Relaxed crystal structures

Ni5BeB2 (I4/mcm), relaxed in r2SCAN:
{"group": "I4/mcm", "cell": {"a": 5.383, "c": 9.637}, "sites": [["Ni", "4c", 0, 0, 0], ["Ni", "16l", 0.1665, 0.6665, 0.1416], ["Be", "4a", 0, 0, 0.25], ["B", "8h", 0.3751, 0.8751, 0]]}

Ba2Ni9B6 (R-3m), relaxed in r2SCAN:
{"group": "R-3m", "cell": {"a": 9.904, "c": 7.313}, "sites": [["Ba", "6c", 0, 0, 0.2551], ["Ni", "9e", 0.5, 0, 0], ["Ni", "18h", 0.1586, 0.8414, 0.0017], ["B", "18g", 0.334, 0, 0.5]]}

Ba2Ni9B6 (R-3c), relaxed in r2SCAN:
{"group": "R-3c", "cell": {"a": 9.961, "c": 14.402}, "sites": [["Ba", "12c", 0, 0, 0.1227], ["Ni", "18e", 0.4669, 0, 0.25], ["Ni", "36f", 0.0151, 0.4902, 0.916], ["B", "36f", 0.0016, 0.3428, 0.8103]]}

K2Ni9B6 (R-3c), relaxed in r2SCAN:
{"group": "R-3c", "cell": {"a": 9.808, "c": 14.223}, "sites": [["K", "12c", 0, 0, 0.111], ["Ni", "18e", 0.4546, 0, 0.25], ["Ni", "36f", 0.0287, 0.5065, 0.9168], ["B", "36f", 0.0057, 0.3581, 0.8109]]}

Sr2Ni9B6 (R-3c), relaxed in r2SCAN:
{"group": "R-3c", "cell": {"a": 9.776, "c": 14.404}, "sites": [["Sr", "12c", 0, 0, 0.1241], ["Ni", "18e", 0.4576, 0, 0.25], ["Ni", "36f", 0.0246, 0.5028, 0.916], ["B", "36f", 0.0052, 0.3551, 0.811]]}

BaNi2B2 (I4/mmm), relaxed in PBEsol:
{"group": "I4/mmm", "cell": {"a": 3.589, "c": 11.379}, "sites": [["Ba", "2a", 0, 0, 0], ["Ni", "4d", 0, 0.5, 0.25], ["B", "4e", 0, 0, 0.3243]]}

BaNi2B2 (Cmcm), relaxed in r2SCAN:
{"group": "Cmcm", "cell": {"a": 6.163, "b": 4.752, "c": 11}, "sites": [["Ba", "4c", 0, 0.6428, 0.25], ["Ni", "8e", 0.2946, 0, 0], ["B", "8f", 0, 0.1749, 0.0201]]}

BaNi2B2 (Cmcm), relaxed in PBEsol:
{"group": "Cmcm", "cell": {"a": 6.135, "b": 4.738, "c": 10.836}, "sites": [["Ba", "4c", 0, 0.6521, 0.25], ["Ni", "8e", 0.2952, 0, 0], ["B", "8f", 0, 0.1752, 0.0214]]}

Ra2Ni9B6 (R-3c), relaxed in r2SCAN:
{"group": "R-3c", "cell": {"a": 10.067, "c": 14.419}, "sites": [["Ra", "12c", 0, 0, 0.1238], ["Ni", "18e", 0.4707, 0, 0.25], ["Ni", "36f", 0.0105, 0.4844, 0.916], ["B", "36f", 0.0002, 0.3375, 0.8099]]}

RaNi2B2 (Cmcm), relaxed in r2SCAN:
{"group": "Cmcm", "cell": {"a": 6.181, "b": 4.772, "c": 11.408}, "sites": [["Ra", "4c", 0, 0.6412, 0.25], ["Ni", "8e", 0.2951, 0, 0], ["B", "8f", 0, 0.1754, 0.0176]]}

KNi2B2 (Cmcm), relaxed in r2SCAN:
{"group": "Cmcm", "cell": {"a": 6.081, "b": 4.726, "c": 11.471}, "sites": [["K", "4c", 0, 0.7322, 0.25], ["Ni", "8e", 0.2958, 0, 0], ["B", "8f", 0, 0.1801, 0.0086]]}

CsNi2B2 (Cmcm), relaxed in r2SCAN:
{"group": "Cmcm", "cell": {"a": 6.115, "b": 4.747, "c": 12.673}, "sites": [["Cs", "4c", 0, 0.6413, 0.25], ["Ni", "8e", 0.2956, 0, 0], ["B", "8f", 0, 0.1798, 0.0056]]}

RbNi2B2 (Cmcm), relaxed in r2SCAN:
{"group": "Cmcm", "cell": {"a": 6.091, "b": 4.737, "c": 12.038}, "sites": [["Rb", "4c", 0, 0.7257, 0.25], ["Ni", "8e", 0.2961, 0, 0], ["B", "8f", 0, 0.1799, 0.0078]]}

CsNi3B3 (Cmcm), relaxed in r2SCAN:
{"group": "Cmcm", "cell": {"a": 18.177, "b": 4.716, "c": 12.894}, "sites": [["Cs", "8g", 0.1273, 0.0112, 0.25], ["Ni", "8e", 0.0984, 0, 0], ["Ni", "8e", 0.2348, 0, 0], ["Ni", "8e", 0.4317, 0, 0], ["B", "8f", 0, 0.1817, -0.0001], ["B", "16h", 0.3331, 0.1803, 0.0003]]}

CsNi2B2 (Pmm2), relaxed in r2SCAN:
{"group": "Pmm2", "cell": {"a": 5.856, "b": 6.339, "c": 5.3}, "sites": [["Cs", "1b", 0, 0.5, 0.2], ["Cs", "1d", 0.5, 0.5, 0.6794], ["Ni", "1a", 0, 0, 0.3144], ["Ni", "1c", 0.5, 0, 0.3111], ["Ni", "2e", 0.243, 0, 0.6992], ["B", "1a", 0, 0, 0.9353], ["B", "1c", 0.5, 0, 0.9276], ["B", "2e", 0.2521, 0, 0.0799]]}

CsNi2B2 (C2/m), relaxed in r2SCAN:
{"group": "C2/m", "cell": {"a": 4.75, "b": 6.113, "c": 6.458, "beta": 101.23}, "sites": [["Cs", "2d", 0, 0.5, 0.5], ["Ni", "4g", 0, 0.2958, 0], ["B", "4i", 0.1768, 0, -0.0106]]}

CsNi2B2 (P21/c), relaxed in r2SCAN:
{"group": "P2_1/c", "cell": {"a": 6.906, "b": 3.878, "c": 7.459, "beta": 112.79}, "sites": [["Cs", "2a", 0, 0, 0], ["Ni", "4e", 0.4992, 0.1305, 0.3528], ["B", "4e", 0.4895, 0.6345, 0.4055]]}
